Relaxed structures: Pm-3n Nb3Ge(111) on P63/mmc Ru(0001)

1 cell of Nb3Ge(111) on 7 of Ru(0001), with [1-10] along [5-4-10]; the film is strained by −1.6% and −1.6% in the plane and +1.4% along its normal. The learned potential PET-MAD placed the film on the substrate, for up to three pairs of terminations. DFT then relaxed up to 6 Å on each side of the interface, with the rest of the substrate held and the rest of the film rigid, and the same atoms of each slab alone.

The strained slab of Pm-3n Nb3Ge(111) alone (8 Ge and 24 Nb atoms), relaxed in r2SCAN+rVV10:
32
Lattice="-1.3496 7.0126 0 -5.3983 -4.6751 0 0 0 24" pbc="T T F"
Nb -5.511 -3.123 6.552
Nb -5.318 1.482 6.552
Nb -4 4.018 6.556
Ge -1.345 3.909 7.282
Nb -3.979 -1.236 7.894
Nb -0.976 -0.471 7.892
Nb -3.139 1.74 7.893
Ge -5.399 3.128 8.776
Nb -5.367 0.422 9.38
Nb -1.008 2.126 9.378
Nb -3.066 4.507 9.375
Ge -2.696 0.012 10.193
Nb -4.402 -2.103 10.901
Nb -3.676 2.544 10.904
Nb -1.369 6.611 10.907
Ge -1.349 3.913 11.681
Nb -2.376 -1.737 12.416
Nb -4.382 0.615 12.415
Nb -1.342 1.174 12.416
Ge -5.398 3.133 13.171
Nb -5.041 -1.363 13.917
Nb -2.726 2.735 13.92
Nb -1.685 5.694 13.916
Ge -2.699 0.015 14.631
Nb -0.382 1.332 15.438
Nb -5 1.373 15.439
Nb -4.074 4.362 15.442
Ge -1.352 3.916 15.973
Nb -2.891 1.803 16.849
Nb -4.159 -1.039 16.852
Nb -1.057 -0.708 16.853
Ge -5.409 3.136 17.441

The interface (8 Ge, 24 Nb and 42 Ru atoms), relaxed in r2SCAN+rVV10:
74
Lattice="-1.3496 7.0126 0 -5.3983 -4.6751 0 0 0 38.4" pbc="T T F"
Ru -5.397 -3.118 7.622
Ru -4.048 -0.78 7.622
Ru -1.349 -0.78 7.622
Ru -5.397 1.557 7.622
Ru -2.698 1.557 7.622
Ru -4.048 3.895 7.622
Ru -1.349 3.895 7.622
Ru -5.398 -1.558 9.675
Ru -2.699 -1.558 9.675
Ru -4.049 0.779 9.675
Ru -1.349 0.78 9.675
Ru -5.398 3.117 9.675
Ru -2.699 3.117 9.675
Ru -1.349 5.455 9.675
Ru -5.399 -3.118 11.826
Ru -4.049 -0.78 11.826
Ru -1.35 -0.78 11.826
Ru -5.399 1.557 11.826
Ru -2.7 1.557 11.826
Ru -4.049 3.895 11.826
Ru -1.35 3.895 11.826
Ru -2.715 -1.563 13.961
Ru -5.401 -1.549 13.961
Ru -4.045 0.77 13.961
Ru -1.359 0.783 13.964
Ru -5.394 3.117 13.962
Ru -2.704 3.115 13.967
Ru -1.357 5.445 13.963
Ru -5.393 -3.093 16.045
Ru -1.377 -0.789 16.049
Ru -5.38 1.541 16.047
Ru -4.051 -0.78 16.124
Ru -2.724 1.574 16.098
Ru -4.024 3.907 16.099
Ru -1.354 3.866 16.099
Ru -1.334 0.759 18.098
Ru -5.427 3.114 18.099
Ru -1.34 5.478 18.096
Ru -5.362 -1.587 18.241
Ru -4.094 0.759 18.244
Ru -2.701 -1.508 18.25
Ru -2.7 3.117 18.323
Ge -0.006 -0.004 20.092
Nb -2.602 1.268 20.332
Nb -4.353 3.947 20.335
Nb -1.154 4.127 20.334
Ge -4.053 -0.785 21.468
Nb -4.998 1.81 22
Nb -0.43 1.775 22.001
Nb -2.68 5.749 22.002
Ge -2.705 3.114 22.764
Nb -3.728 -2.581 23.5
Nb -5.771 -0.164 23.498
Nb -2.655 0.397 23.496
Ge -1.352 7.008 24.254
Nb -4.064 1.919 24.975
Nb -0.988 2.527 24.972
Nb -3.054 4.888 24.976
Ge -4.051 -0.782 25.756
Nb -1.698 0.59 26.494
Nb -5.392 3.504 26.496
Nb -1.02 5.247 26.495
Ge -2.702 3.113 27.213
Nb -5.434 -1.934 28.015
Nb -2.366 -1.403 28.011
Nb -4.361 0.99 28.01
Ge -0.005 -0.004 28.619
Nb -2.291 1.377 29.548
Nb -1.402 4.344 29.546
Nb -4.423 3.626 29.551
Ge -4.052 -0.779 30.113
Nb -5.527 -3.001 30.865
Nb -1.391 -0.947 30.866
Nb -5.242 1.609 30.866

The strained slab of Pm-3n Nb3Ge(111) alone (8 Ge and 24 Nb atoms), relaxed in r2SCAN+rVV10:
32
Lattice="-1.3496 7.0126 0 -5.3983 -4.6751 0 0 0 24" pbc="T T F"
Ge -1.357 7.004 6.56
Nb -2.535 1.333 7.155
Nb -4.333 3.857 7.156
Nb -1.242 4.153 7.165
Ge -4.054 -0.784 7.985
Nb -5.001 1.804 8.536
Nb -0.428 1.771 8.537
Nb -2.695 5.752 8.532
Ge -2.708 3.109 9.376
Nb -3.733 -2.583 10.064
Nb -5.78 -0.165 10.058
Nb -2.659 0.395 10.068
Ge -1.356 7.006 10.847
Nb -4.069 1.921 11.553
Nb -0.995 2.523 11.553
Nb -3.054 4.883 11.555
Ge -4.055 -0.784 12.331
Nb -1.702 0.588 13.069
Nb -5.396 3.502 13.07
Nb -1.024 5.245 13.07
Ge -2.706 3.111 13.788
Nb -5.438 -1.936 14.589
Nb -2.37 -1.405 14.585
Nb -4.365 0.988 14.584
Ge -0.009 -0.006 15.194
Nb -2.295 1.375 16.123
Nb -4.427 3.624 16.126
Nb -1.406 4.342 16.12
Ge -4.056 -0.781 16.688
Nb -5.532 -3.003 17.44
Nb -1.395 -0.949 17.441
Nb -5.246 1.607 17.441
